Relaxed structures: amorphous Ge33S40Se27

A learned potential made each cell by melting and quenching, and DFT then relaxed it at 0 K.

A cell of the glass, with its volume free (Ge33S40Se27), relaxed in r2SCAN+rVV10:
100
Lattice="14.2995 0 0 0 14.2995 0 0 0 14.2995" pbc="T T T"
Ge 1.706 1.178 0.136
Se 1.598 3.597 0.152
S 9.567 12.493 0.216
Ge 10.4 4.776 0.405
Ge 13.652 2.847 0.606
S 14.169 6.973 0.724
S 6.709 6.183 1.207
S 10.415 6.746 1.515
Ge 7.187 4.02 1.622
Se 12.169 10.074 1.722
Se 9.424 3.183 1.828
Ge 12.387 7.727 1.805
S 8.038 9.583 1.848
Ge 8.404 11.781 1.969
S 6.456 12.933 2.02
S 2.16 0.449 2.181
S 4.689 9.54 2.411
S 13.349 2.687 2.804
Se 1.211 9.842 3.012
Ge 5.726 6.023 3.217
Ge 0.241 0.806 3.332
Se 3.354 6.135 3.344
Ge 6.575 9.373 3.539
S 13.179 13.404 3.465
S 6.291 3.89 3.66
Ge 11.088 10.338 3.81
Se 9.819 12.333 3.789
S 6.577 14.005 3.752
S 13.232 7.165 3.88
Ge 3.287 10.006 4.076
S 9.873 8.563 4.427
S 6.753 7.417 4.611
S 3.489 12.177 4.617
Se 10.781 4.869 4.826
Ge 0.179 8.988 5.054
Ge 5.625 12.508 5.133
Ge 11.368 7.104 5.22
Ge 0.068 12.336 5.237
S 6.867 10.673 5.35
S 12.66 10.532 5.378
Se 1.283 1.039 5.471
Ge 3.31 6.743 5.634
Se 11.763 1.724 5.977
S 3.619 8.942 6.031
S 1.191 4.157 6.234
Se 1.14 6.352 6.509
Se 4.862 5.248 6.68
Se 8.33 2.507 6.76
Ge 9.702 4.414 6.904
Ge 13.742 0.826 7.005
S 5.504 13.673 7.028
S 9.257 13.188 7.145
S 8.614 6.34 7.313
Se 12.195 7.811 7.312
Ge 10.053 0.988 7.436
Se 13.217 12.939 7.439
Ge 7.307 13.162 8.244
Ge 1.5 3.529 8.372
Ge 10.492 6.651 8.475
S 11.081 4.509 8.682
Se 5.052 6.263 8.788
S 0.161 1.791 8.882
Se 3.657 2.511 9.064
S 7.082 11.084 9.091
Se 10.926 1.284 9.602
S 12.482 10.349 9.749
Se 7.03 0.57 9.81
Se 1.131 5.169 9.932
S 1.643 9.644 10.074
S 3.899 12.581 10.062
Ge 4.861 4.298 10.17
S 9.804 7.858 10.174
S 7.074 3.809 10.503
Ge 9.147 0.348 10.832
Ge 5.649 11.385 10.774
Ge 14.263 10.766 11.003
Ge 11.647 8.714 11.069
S 9.85 12.548 11.098
Se 0.397 13.084 11.144
Se 5.18 9.063 11.184
Ge 2.078 3.294 11.429
S 13.128 7.061 11.41
Ge 2.952 9.402 11.861
Ge 2.63 12.803 11.899
S 3.945 4.557 12.127
Ge 7.674 3.287 12.604
S 6.377 12.446 12.625
Se 8.501 9.402 12.686
Ge 8.493 11.762 12.698
Se 9.101 1.391 12.925
Se 8.934 5.303 12.922
S 2.27 7.551 12.891
Se 3.435 0.463 12.983
Ge 0.072 7.977 13.03
Se 10.824 9.522 13.116
S 13.883 10.144 13.156
S 2.928 11.114 13.316
S 12.243 4.05 13.676
S 13.852 0.824 13.935
Se 6.034 2.785 14.278

A cell of the glass, with its volume free (Ge33S40Se27), relaxed in r2SCAN+rVV10:
100
Lattice="14.5811 0 0 0 14.5811 0 0 0 14.5811" pbc="T T T"
S 6.664 3.928 0.001
Se 12.613 3.507 0.053
Ge 0.889 6.903 0.342
S 10.128 12.177 0.282
Ge 7.091 7.546 0.51
Ge 8.759 4.366 0.575
Se 6.127 11.3 0.84
S 13.297 6.88 0.853
S 0.995 1.574 0.97
Ge 0.225 3.646 0.969
S 5.199 6.58 1.153
Se 9.06 6.534 1.434
Ge 10.615 10.315 1.444
Se 2.069 8.312 1.744
S 3.864 14.229 1.729
S 9.4 2.764 2.005
Ge 7.095 9.505 2.048
Ge 11.563 3.209 2.141
Se 12.828 10.175 2.334
Ge 5.334 12.749 2.541
Se 0.312 13.118 2.665
Ge 14.529 0.855 2.82
Ge 13.443 6.027 2.922
S 0.445 4.452 3.044
Se 12.206 1.145 3.124
Se 9.145 9.895 3.22
S 7.144 13.835 3.281
Ge 5.612 6.727 3.357
Ge 2.544 13.448 3.38
S 11.525 5.054 3.464
Se 4.83 2.344 3.585
S 5.906 8.896 3.858
Se 3.832 11.584 4.006
Se 7.342 5.305 4.131
S 3.904 5.793 4.442
S 14.298 7.424 4.423
S 12.511 10.715 4.445
Ge 6.341 0.873 4.636
Se 1.112 1.776 4.702
Ge 5.418 4.197 4.96
S 2.366 0.046 5.266
S 8.161 2.033 5.252
Ge 12.762 8.71 5.406
S 10.892 7.595 5.978
S 8.656 13.098 6.435
S 5.321 14.457 6.369
Se 11.634 0.512 6.661
S 5.417 3.677 7.133
Ge 7.532 2.911 7.241
S 13.648 8.969 7.448
S 14.488 12.944 7.49
Ge 7.051 14.054 7.686
Se 9.168 4.419 7.848
Ge 10.378 13.399 7.793
Ge 13.571 0.359 7.921
S 0.196 2.254 7.861
Ge 12.08 7.421 7.855
S 12.982 5.378 7.98
S 11.222 11.365 8.237
S 7.683 1.276 8.787
S 2.76 14.24 9.026
Se 6.282 12.366 9.166
Se 6.894 6.864 9.451
Ge 0.917 13.121 9.456
S 1.432 6.012 9.628
Se 10.969 7.704 9.927
Ge 13.832 5.657 10.008
Se 10.067 14.126 10.011
Ge 0.188 2.337 10.104
Ge 8.596 5.157 10.238
Ge 10.636 11.847 10.334
Se 13.731 0.115 10.41
Se 3.933 8.697 10.664
Se 1.202 11.175 10.677
S 6.838 3.655 10.871
Ge 2.996 0.646 10.998
S 2.173 2.716 11.007
S 12.893 7.46 11.007
S 13.369 3.74 11.117
S 5.139 0.958 11.21
Ge 5.915 13.444 11.24
Ge 2.546 6.916 11.366
Ge 5.68 7.189 11.392
Se 8.852 10.657 11.368
S 12.211 11.441 11.864
Se 4.204 5.533 12.319
S 4.735 11.862 12.322
Ge 2.533 12.154 12.481
Se 7.885 13.64 12.579
S 1.894 14.28 12.676
Ge 7.675 2.994 12.77
Se 1.019 8.097 12.819
S 7.288 7.852 12.88
Se 9.835 3.989 13.07
Ge 10.454 10.82 13.114
Se 7.309 0.901 13.879
S 10.692 8.93 14.241
Ge 3.135 9.208 14.197
S 1.588 4.856 14.281
S 1.917 11.208 14.355

A cell of the glass, with its volume free (Ge33S40Se27), relaxed in r2SCAN+rVV10:
100
Lattice="14.4233 0 0 0 14.4233 0 0 0 14.4233" pbc="T T T"
S 14.23 10.177 0.229
Se 0.482 6.643 0.325
Se 12.987 0.211 0.63
Ge 1.264 4.434 0.591
Ge 0.509 1.579 0.832
Se 2.968 11.557 0.796
S 3.484 4.622 0.955
S 2.158 0.107 1.11
S 8.292 6.955 1.13
Se 6.744 10.548 1.195
Ge 4.101 1.204 1.428
Se 3.927 7.77 1.425
Ge 4.457 10.075 1.752
S 7.569 2.651 2.444
Se 0.29 3.313 2.441
Se 5.517 14.03 2.52
Ge 12.065 0.83 2.724
Se 3.862 3.279 2.652
Se 11.459 3.13 2.842
Se 11.157 8.978 2.856
Ge 9.086 7.808 3.022
Se 0.618 8.956 3.233
S 10.061 14.379 3.165
Ge 9.447 2.111 3.526
Ge 2.902 8.319 3.473
Se 6.025 5.526 4.048
S 4.18 10.064 4.016
S 13.675 0.364 4.225
S 9.84 6.068 4.234
Ge 6.788 3.308 4.446
S 7.612 8.835 4.355
Se 2.468 14.063 4.599
Ge 4.782 0.086 4.724
Ge 11.526 7.478 4.674
Se 13.313 5.938 4.778
S 2.607 6.631 4.934
Ge 0.585 7.554 5.119
S 13.74 11.365 5.129
S 5.014 2.249 5.351
Ge 6.929 7.101 5.591
Se 8.74 2.808 5.685
Ge 13.151 13.381 5.883
S 5.738 13.036 6.098
Se 1.307 2.971 6.163
Se 10.803 13.265 6.318
Ge 1.832 0.678 6.6
Se 11.152 8.763 6.661
Ge 13.198 9.955 6.808
S 12.065 2.416 6.851
S 5.333 8 6.9
S 0.518 8.591 7.092
S 8.226 6.315 7.23
S 0.094 14.034 7.56
Ge 14.013 3.163 7.737
Ge 4.53 13.289 8.008
S 3.481 0.86 8.098
S 13.746 5.285 8.343
Se 8.923 0.728 8.539
Ge 6.591 7.166 8.523
Se 2.923 11.613 8.456
Ge 11.098 1.859 8.737
Ge 10.548 13.268 8.663
Se 13.24 11.133 8.876
Se 6.473 13.168 9.365
S 9.532 11.511 9.503
S 12.014 0.067 9.82
Se 0.055 2.217 9.87
S 10.299 3.469 10.047
S 7.198 8.707 10.005
Se 5.722 5.568 10.064
Se 10.829 8.098 10.065
Ge 11.379 10.364 10.138
Ge 14.27 4.514 10.381
Ge 8.991 1.78 10.803
Ge 2.859 12.018 10.848
S 6.902 2.221 11.301
S 1.657 5.479 11.261
S 3.595 14.085 11.433
Ge 6.911 7.046 11.471
S 14.309 8.467 11.468
Ge 5.461 12.901 11.509
S 4.629 10.853 11.671
S 12.768 5.122 11.901
S 1.034 11.663 11.933
S 8.828 6.073 12.153
S 11.822 11.115 12.175
Ge 10.017 7.959 12.294
Ge 0.037 6.486 12.446
Se 10.134 0.578 12.486
S 8.7 9.661 12.938
Ge 13.01 9.408 13.038
S 6.913 13.275 13.136
Ge 6.852 1.071 13.271
S 5.703 7.61 13.252
S 0.925 2.85 13.457
Ge 1.933 10.007 13.48
S 11.631 7.784 13.809
S 4.939 1.976 13.901
Se 8.944 1.649 14.231
Ge 7.344 8.635 14.402

A cell of the glass, with its volume free (Ge33S40Se27), relaxed in r2SCAN+rVV10:
100
Lattice="14.2122 0 0 0 14.2122 0 0 0 14.2122" pbc="T T T"
S 12.646 0.079 0.131
Ge 9.487 2.737 0.213
S 5.527 13.98 0.223
Ge 12.352 2.296 0.422
S 8.086 4.363 0.703
S 0.155 3.16 0.78
Se 9.494 8.172 0.898
Ge 7.672 13.998 0.914
S 13.58 8.079 1.001
Se 7.114 8.538 0.952
S 8.667 12.064 1.115
S 2.514 6.377 1.315
Se 3.937 2.875 1.395
Se 3.068 11.248 1.464
Ge 4.623 12.983 1.968
Se 10.828 2.538 2.181
Ge 0.672 6.942 2.437
Se 12.897 11.506 2.432
Ge 3.641 4.901 2.545
Ge 9.987 13.416 2.571
S 8.067 0.64 2.885
Ge 13.194 9.24 2.894
Se 6.03 5.435 3.023
Ge 6.492 7.937 3.183
S 5.989 11.784 3.293
Se 3.505 0.365 3.364
Se 13.813 5.121 3.461
Ge 4.109 10.609 3.49
S 4.375 8.401 3.652
S 0.915 8.62 3.913
Se 11.346 8.259 4.043
S 13.125 0.04 4.573
Ge 12.141 12.223 4.617
S 3.072 4.442 4.652
Se 9.856 12.15 4.836
S 6.414 2.524 5.013
Ge 12.515 6.435 4.99
Se 7.958 8.455 5.01
Ge 5.281 4.437 5.141
S 2.979 11.212 5.339
Ge 3.538 13.377 5.38
S 10.855 5.087 5.592
Se 6.668 10.045 6.111
Se 13.228 10.856 6.232
S 1.993 0.396 6.421
S 13.873 2.953 6.471
Ge 12.884 0.934 6.602
S 5.399 13.549 6.621
S 6.021 5.815 6.683
Se 14.064 7.074 6.683
Ge 5.747 1.515 6.899
Se 10.67 1.667 7.137
Ge 11.847 3.713 7.063
Se 3.501 8.212 7.407
S 4.142 2.876 7.712
Ge 11.412 10.564 7.694
S 10.477 8.549 7.957
Ge 5.734 8.953 8.039
S 9.879 12.165 8.069
Ge 5.55 4.483 8.431
Ge 1.483 13.635 8.359
S 13.474 13.989 8.443
Se 1.745 11.286 8.515
Se 7.27 1.31 8.702
Ge 13.277 6.53 8.836
S 7.213 7.617 8.939
Se 7.711 3.591 8.996
Se 11.779 4.721 9.205
Ge 2.931 7.216 9.455
Se 5.593 10.855 9.457
Se 1.093 5.73 9.75
Ge 11.779 8.271 9.797
Se 12.681 10.545 9.823
S 9.101 11.312 9.796
S 2.659 0.523 9.903
Ge 3.365 10.746 10.184
Se 4.508 5.577 10.256
S 2.68 8.783 11.047
S 11.129 13.887 10.988
Ge 10.863 11.699 11.123
Se 13.85 2.067 11.305
Ge 6.515 7.762 11.257
S 8.125 6.041 11.675
S 11.036 7.514 11.739
Ge 2.141 13.587 11.745
S 0.17 12.553 11.774
S 7.884 9.685 12.048
S 3.596 11.946 12.064
Ge 12.992 0.045 12.162
Se 5.882 2.837 12.188
S 2.301 4.094 12.335
Ge 9.768 9.047 12.88
S 11.152 3.25 12.999
Ge 6.965 4.809 13.033
Ge 1.105 2.411 13.118
S 11.104 10.873 13.138
S 8.685 0.918 13.455
Ge 4.194 3.861 13.458
S 2.391 0.629 13.571
S 5.107 5.882 13.757

A cell of the glass, with its volume free (Ge33S40Se27), relaxed in r2SCAN+rVV10:
100
Lattice="14.0803 0 0 0 14.0803 0 0 0 14.0803" pbc="T T T"
Ge 11.545 4.364 0.049
S 6.861 11.191 0.044
Ge 13.464 11.607 0.127
S 7.318 0.809 0.27
Se 6.026 7.484 0.418
Se 11.116 6.64 0.55
Se 1.991 7.497 0.975
S 1.356 11.337 1.169
S 11.51 11.259 1.208
S 0.876 4.11 1.699
Ge 4.151 8.101 1.742
S 4.335 4.514 1.94
S 11.53 3.33 2.027
Ge 6.1 11.001 2.113
S 3.994 10.26 2.279
Ge 7.333 0.406 2.473
S 9.543 0.533 2.822
S 7.678 5.637 2.853
Ge 2.588 3.699 3.091
Ge 13.281 4.081 3.183
S 7.368 9.493 3.213
S 5.887 12.907 3.184
Se 2.516 1.322 3.319
S 6.229 2.072 3.338
Ge 11.942 11.538 3.403
Ge 5.697 5.022 3.673
Se 13.315 9.652 3.706
S 13.202 6.166 3.967
Se 4.375 7.169 3.968
Se 12.748 13.673 3.972
Se 10.245 8.083 4.279
Ge 8.602 6.462 4.728
Ge 10.47 13.818 4.729
S 13.276 2.586 4.834
Ge 6.026 8.749 4.837
Se 10.004 11.492 4.795
Se 2.219 4.816 5.136
Ge 7.551 2.512 5.187
Ge 11.525 6.446 5.45
Se 2.791 1.204 5.631
S 5.691 4.125 5.632
Ge 0.398 10.275 5.624
S 1.8 12.026 5.551
S 9.911 4.91 5.71
Ge 1.131 2.875 5.94
Se 1.616 8.309 5.997
S 6.903 0.362 6.125
S 5.032 10.287 6.057
S 7.124 7.368 6.156
S 10.478 0.938 6.627
Ge 3.426 9.171 7.247
S 12.471 7.055 7.398
Ge 8.523 0.292 7.578
Se 13.312 10.932 7.574
Ge 1.374 11.953 7.764
S 0.253 2.982 7.938
Se 4.003 7.084 8.109
Se 8.806 12.142 8.35
S 3.835 3.918 8.514
S 9.157 7.573 8.624
S 4.563 0.526 8.752
S 2.924 10.714 8.808
S 1.088 13.866 8.842
Ge 11.076 6.522 9.107
S 8.103 1.784 9.217
S 6.858 5.14 9.195
Se 10.838 4.183 9.256
Ge 1.791 3.711 9.393
S 0.837 5.613 9.919
Ge 2.359 7.357 10.01
Ge 2.821 0.346 10.162
Ge 6.225 1.029 10.179
Ge 7.753 6.893 10.225
S 12.442 1.521 10.332
Ge 5.096 4.374 10.308
S 12.281 12.129 10.412
Ge 10.042 12.2 10.398
Se 6.219 8.68 10.698
S 12.064 7.47 10.873
Se 8.94 10.226 11.044
Se 6.631 12.986 11.198
Se 1.944 2.262 11.267
Ge 11.669 3.342 11.334
S 5.677 2.654 11.643
Se 3.742 5.823 11.77
Ge 12.076 13.919 11.752
Se 2.933 12.745 11.857
S 8.722 6.162 12.08
Se 9.747 13.8 12.119
Ge 10.505 7.469 12.491
Ge 4.89 7.87 12.459
S 3.517 9.657 12.479
S 13.226 4.292 12.648
Se 13.827 9.853 12.606
S 10.116 3.104 12.943
Se 9.933 9.689 13.081
Ge 6.116 13.241 13.488
Se 13.594 13.894 13.545
Se 3.806 13.803 13.737
Ge 1.719 9.568 13.889

A cell of the glass, with its volume free (Ge33S40Se27), relaxed in r2SCAN+rVV10:
100
Lattice="14.4639 0 0 0 14.4639 0 0 0 14.4639" pbc="T T T"
Ge 7.651 8.621 0.114
Se 5.296 13.174 0.221
Se 0.401 1.481 0.271
Ge 14.201 6.575 0.517
S 0.146 12.074 0.508
Se 12.046 5.419 0.678
S 3.087 8.032 0.747
Ge 7.551 13.715 0.67
Ge 12.577 1.333 0.891
S 13.733 8.707 0.879
S 9.649 8.02 0.974
Ge 5.183 7.327 1.121
S 7.662 1.342 1.475
S 11.627 13.86 1.456
S 8.559 11.984 1.727
Se 6.428 9.114 2.073
S 0.776 5.577 2.18
S 3.716 1.196 2.278
S 5.035 5.417 2.269
Ge 4.605 13.596 2.451
Ge 2.257 7.217 2.655
Se 12.76 2.613 2.862
Ge 13.608 8.835 3.122
S 3.281 11.868 3.051
Ge 7.62 0.787 3.644
Se 12.549 10.875 3.675
Se 0.458 14.289 3.724
S 9.562 3.908 3.874
Se 4.005 6.354 3.991
Se 1.326 8.873 4.04
Se 6.399 13.269 3.985
Ge 2.35 1.232 4.056
Se 9.819 0.064 4.171
Se 12.136 7.316 4.167
Ge 10.874 2.162 4.265
S 1.603 3.282 4.526
Ge 2.11 12.896 4.672
S 6.54 2.191 4.997
Se 7.085 5.958 5.069
Ge 11.352 9.383 5.1
S 9.15 9.664 5.184
Ge 7.994 3.816 5.485
S 3.365 0.038 5.641
S 11.796 2.434 6.263
Se 1.182 11.455 6.291
S 12.147 13.158 6.442
S 6.102 8.835 6.638
Ge 2.17 3.545 6.659
Ge 7.121 6.938 7.229
Se 5.397 12.11 7.232
Ge 14.262 13.141 7.221
S 0.428 0.827 7.262
S 11.762 9.53 7.3
Ge 11.329 0.562 7.395
Ge 9.525 9.315 7.393
S 4.009 3.237 7.46
S 2.655 7.445 7.576
S 9.191 14.393 7.632
Se 8.678 3.769 7.75
Se 0.294 4.511 7.686
S 9.221 7.167 7.941
Ge 6.231 10.228 8.426
Ge 8.312 1.626 8.739
S 5.956 5.818 8.741
Ge 1.422 6.193 8.948
S 6.13 1.156 9.025
Se 8.497 10.713 8.996
S 3.219 14.217 9.115
Ge 4.282 7.243 9.165
Ge 5.309 13.405 9.202
Ge 14.203 0.579 9.377
S 14.247 12.799 9.429
Se 11.964 1.307 9.551
S 14.058 7.342 9.686
Se 4.9 9.335 10.171
Se 3.023 5.802 10.628
S 9.148 2.101 10.789
Se 0.854 1.879 10.954
Se 6.053 12.279 11.006
Ge 2.86 0.622 11.127
S 12.676 4.38 11.355
Se 7.415 3.274 11.529
Ge 13.443 6.475 11.629
Ge 6.244 1.115 11.677
S 4.174 2.177 11.915
S 11.964 8.032 12.302
Se 12.973 13.713 12.363
Se 2.522 13.199 12.565
S 9.481 5.352 12.883
S 0.737 6.357 13.031
S 7.944 10.114 12.981
Ge 11.345 4.123 13.109
S 8.742 13.579 13.227
Ge 0.54 13.832 13.597
S 6.359 7.016 13.701
Se 10.853 1.971 13.787
Ge 10.697 6.965 13.81
S 11.284 10.766 13.987
Ge 9.229 11.585 14.099
Ge 12.526 12.551 14.352
